Relaxed surfaces of Zr3V3C (Fd-3m)

Miller indices refer to the conventional cell with roughly a = 12.3 Å. A slab's termination, or an adsorbate's site, needn't be the most stable one. Unless it was free, the lattice is the bulk crystal's, which may come from another functional.

A (111) slab (8 C, 24 V and 24 Zr atoms, net moment 3.4 μB), relaxed in r2SCAN with the first 21 atoms held:
56
Lattice="8.6833 0 0 -4.2954 7.5465 0 0 0 27.5454" pbc="T T F"
Zr 4.897 0.289 12.029
Zr 8.178 0.294 12.035
Zr 6.559 3.148 12.029
C 0.046 2.498 12.486
C 4.388 2.498 12.486
V -2.101 6.271 12.486
C 2.24 6.271 12.486
Zr 2.217 1.847 12.943
Zr 0.598 4.701 12.937
Zr 3.879 4.706 12.943
V -2.081 4.73 14.602
V -3.404 7.028 14.621
V -0.752 7.015 14.602
Zr -0.462 2.181 14.719
Zr 4.939 2.177 14.713
Zr 2.263 6.869 14.719
V 2.261 3.734 15.302
V 2.24 1.222 16.037
C 6.582 1.222 16.037
V 0.093 4.995 16.037
V 4.434 4.995 16.037
V -0.734 1.982 7.51
V 2.303 7.204 7.51
V 5.253 1.995 7.587
Zr 0.57 4.717 7.745
Zr 2.201 1.763 7.788
Zr 3.944 4.761 7.788
V -2.069 6.252 8.219
C 2.244 3.744 8.829
V 8.663 0.012 9.026
V -2.109 3.737 9.008
V 0.097 7.53 9.008
V 6.534 1.25 9.672
V 2.194 0.286 10.31
Zr 0.583 2.816 10.276
Zr 3.854 2.808 10.286
V -0.754 5.488 10.252
V 5.225 5.498 10.31
Zr 2.229 5.646 10.276
V -2.082 6.259 16.832
Zr 4.918 0.273 17.33
Zr 8.211 0.275 17.349
Zr 6.584 3.137 17.33
V 0.911 2.945 17.557
V 3.576 2.969 17.56
V 2.279 5.298 17.557
Zr 2.227 0.614 19.067
Zr -0.44 5.305 19.071
Zr 4.956 5.307 19.067
C -2.094 3.711 19.601
C -4.269 7.531 19.617
C 0.127 7.531 19.601
V 2.244 3.744 19.668
Zr -0.5 2.156 19.941
Zr 4.975 2.156 19.924
Zr 2.267 6.915 19.941

A (100) slab (8 C, 24 V and 24 Zr atoms), relaxed in r2SCAN:
56
Lattice="8.6833 0 0 0.0926 8.6828 0 0 0 27.3454" pbc="T T F"
V 2.215 6.981 7.694
V 0.894 4.436 8.156
V 3.589 4.381 8.172
Zr 6.547 4.211 8.554
Zr 4.567 1.521 8.995
Zr 8.508 1.545 9.022
Zr 8.293 6.961 9.137
Zr 4.882 6.954 9.169
C 6.525 2.17 9.43
V 2.235 5.737 9.84
V 2.206 2.975 9.94
Zr 2.261 8.547 10.002
V 0.122 4.338 10.59
V 4.316 4.343 10.594
C 4.463 8.663 10.559
C 8.748 8.653 10.558
V 6.569 5.624 11.051
V 6.59 3.022 11.21
Zr 6.513 0.091 11.286
Zr 0.557 1.654 12.122
Zr 3.836 1.655 12.136
Zr 0.565 7.015 12.155
Zr 3.908 7.019 12.161
Zr 2.215 4.333 12.909
V 5.227 4.343 13.061
V 7.852 4.359 13.083
V 6.577 6.497 13.646
C 2.185 2.16 13.672
V 6.53 2.156 13.696
C 2.232 6.502 13.672
V 5.181 0.002 14.28
V 7.806 0.018 14.261
Zr 2.261 8.675 14.434
Zr 0.519 2.674 15.189
Zr 3.862 2.678 15.182
Zr 0.603 5.995 15.221
Zr 3.883 5.996 15.206
Zr 6.559 4.432 16.057
V 6.635 7.364 16.133
V 6.522 1.282 16.291
V 4.27 0.002 16.748
C 4.417 4.321 16.783
C 8.701 4.311 16.785
V 0.169 8.68 16.753
Zr 2.215 4.206 17.34
V 2.253 7.316 17.403
V 2.189 1.395 17.502
C 6.573 6.512 17.913
Zr 4.836 2.612 18.174
Zr 8.247 2.619 18.205
Zr 4.615 5.862 18.348
Zr 8.555 5.886 18.322
Zr 6.592 8.554 18.788
V 3.543 0.039 19.171
V 0.849 0.095 19.187
V 2.168 2.639 19.649

A (110) slab (12 C, 36 V and 36 Zr atoms), relaxed in r2SCAN with the first 34 atoms held:
84
Lattice="8.6833 0 0 0 12.3454 0 0 0 27.7136" pbc="T T F"
V 2.168 0.609 11.531
V 6.51 11.737 11.531
Zr 4.85 4.63 11.849
Zr 8.132 4.63 11.841
Zr 0.509 7.716 11.849
Zr 3.79 7.716 11.841
V 2.148 3.086 12.375
C 6.489 3.086 12.375
C 2.148 9.259 12.375
V 6.489 9.259 12.375
Zr 4.847 1.543 12.909
Zr 8.128 1.543 12.902
Zr 0.505 10.802 12.909
Zr 3.787 10.802 12.902
V 2.127 5.564 13.22
V 6.469 6.781 13.22
C 4.295 0 14.546
C 8.637 0 14.546
Zr 2.125 0.795 14.546
V 0.798 3.695 14.534
Zr 6.466 3.881 14.546
V 4.295 6.173 14.546
V 8.637 6.173 14.546
Zr 2.125 8.464 14.546
V 5.14 8.651 14.534
Zr 6.466 11.55 14.546
V 3.451 3.695 14.557
V 7.792 8.651 14.557
V 2.122 5.564 15.872
V 6.464 6.781 15.872
Zr 4.804 1.543 16.19
Zr 8.086 1.543 16.183
Zr 0.462 10.802 16.19
Zr 3.744 10.802 16.183
Zr 4.807 1.594 7.731
Zr 8.187 1.59 7.73
Zr 0.465 10.751 7.731
Zr 3.846 10.755 7.73
C 6.499 3.039 7.984
C 2.158 9.307 7.984
V 2.16 3.289 8.077
V 6.502 9.056 8.077
Zr 4.915 4.559 8.665
Zr 8.077 4.564 8.657
Zr 0.573 7.786 8.665
Zr 3.735 7.782 8.657
V 2.153 0.62 8.842
V 6.495 11.725 8.842
V 4.331 0.003 10.133
V 0.822 2.54 10.099
V 3.493 2.54 10.108
C 4.325 6.174 10.129
C 8.667 6.172 10.129
V 5.164 9.805 10.099
V 7.835 9.806 10.108
V 8.673 12.342 10.133
Zr 2.153 5.368 10.234
Zr 6.495 6.977 10.234
Zr 6.496 2.265 10.255
Zr 2.154 10.08 10.255
V 2.13 3.13 16.828
C 6.455 3.094 16.807
V 6.472 9.216 16.828
C 2.113 9.251 16.807
Zr 4.81 4.636 17.22
Zr 8.152 4.625 17.177
Zr 0.469 7.709 17.22
Zr 3.81 7.72 17.177
V 2.129 0.554 17.599
V 6.471 11.792 17.6
C 0.05 6.098 18.737
C 4.391 6.248 18.736
V 8.578 0.071 18.754
Zr 6.417 2.147 18.804
Zr 2.075 10.198 18.804
V 4.236 12.274 18.753
V 3.415 2.455 18.851
Zr 2.184 5.419 18.869
Zr 6.525 6.926 18.869
V 7.756 9.891 18.851
V 0.768 2.631 19.002
V 5.11 9.714 19.002
V 2.021 0.553 20.119
V 6.36 11.792 20.119

A (311) slab (12 C, 36 V and 36 Zr atoms, net moment 1.9 μB), relaxed in r2SCAN with the first 34 atoms held:
84
Lattice="8.6833 0 0 -4.2028 14.413 0 0 0 26.1921" pbc="T T F"
V 0 0 11.237
V 4.342 0 11.237
V -2.101 7.206 11.237
C 2.24 7.206 11.237
V -2.035 12.954 11.219
V 6.515 1.459 11.255
Zr 0.644 11.308 11.473
Zr 3.925 11.315 11.476
V 2.173 0.938 12.355
Zr 6.559 4.264 12.378
Zr 0.598 6.063 12.403
Zr 3.879 6.07 12.406
V -0.752 8.897 12.711
V 5.279 8.918 12.721
Zr 2.263 8.828 12.885
C 0.046 3.923 13.096
C 4.388 3.923 13.096
V -2.055 11.13 13.096
C 2.287 11.13 13.096
Zr 2.31 13.432 13.307
V -0.706 13.341 13.471
V -3.358 13.362 13.481
Zr -0.505 1.783 13.79
Zr 4.897 1.776 13.786
Zr 2.217 3.583 13.814
V 6.602 6.908 13.837
Zr 0.648 10.944 14.716
Zr 3.929 10.951 14.719
V 2.261 6.387 14.937
V 2.194 0.64 14.955
C 6.536 0.64 14.955
V 0.093 7.846 14.955
V 4.434 7.846 14.955
V -2.076 9.305 14.973
V 6.614 4.966 7.56
V 2.288 13.571 7.577
V 0.592 6.398 7.681
V 3.834 6.452 7.702
Zr 0.533 3.448 7.933
Zr 3.868 3.473 7.933
V -2.142 7.456 8.725
Zr 2.279 10.766 8.779
Zr -0.3 12.61 8.838
Zr 4.883 12.608 8.84
V 5.157 1.012 9.003
V 7.873 0.978 9.018
C 2.202 3.207 9.326
C 0.095 10.457 9.331
C 4.458 10.461 9.343
Zr 2.182 0.914 9.409
V 6.56 3.311 9.428
V 5.183 5.521 9.538
V -0.736 5.542 9.56
Zr 2.212 5.504 9.738
V 2.299 13.363 9.975
Zr 0.593 8.342 10.076
Zr 3.927 8.351 10.086
Zr -2.063 10.177 10.169
Zr 0.55 3.069 11.036
Zr 3.837 3.067 11.043
Zr -0.485 4.781 15.161
Zr 4.926 4.757 15.155
Zr 0.616 13.889 16.017
Zr 4.018 13.89 16.017
V 2.287 8.842 16.053
Zr -2.046 11.928 16.144
Zr 6.563 2.318 16.502
V 0.847 2.421 16.482
V 3.568 2.4 16.511
V 2.252 4.599 16.708
C 6.538 4.654 16.876
Zr 6.58 6.997 16.869
C 0.13 11.818 16.896
C 4.452 11.825 16.895
C -2.067 9.48 16.974
V 0.894 6.781 17.203
V 3.547 6.811 17.261
V 2.156 0.426 17.357
Zr 2.287 11.649 17.363
Zr -0.086 9.682 17.517
Zr 4.635 9.696 17.51
Zr 4.804 4.363 18.182
Zr -0.482 4.485 18.224
V 2.12 2.931 18.538
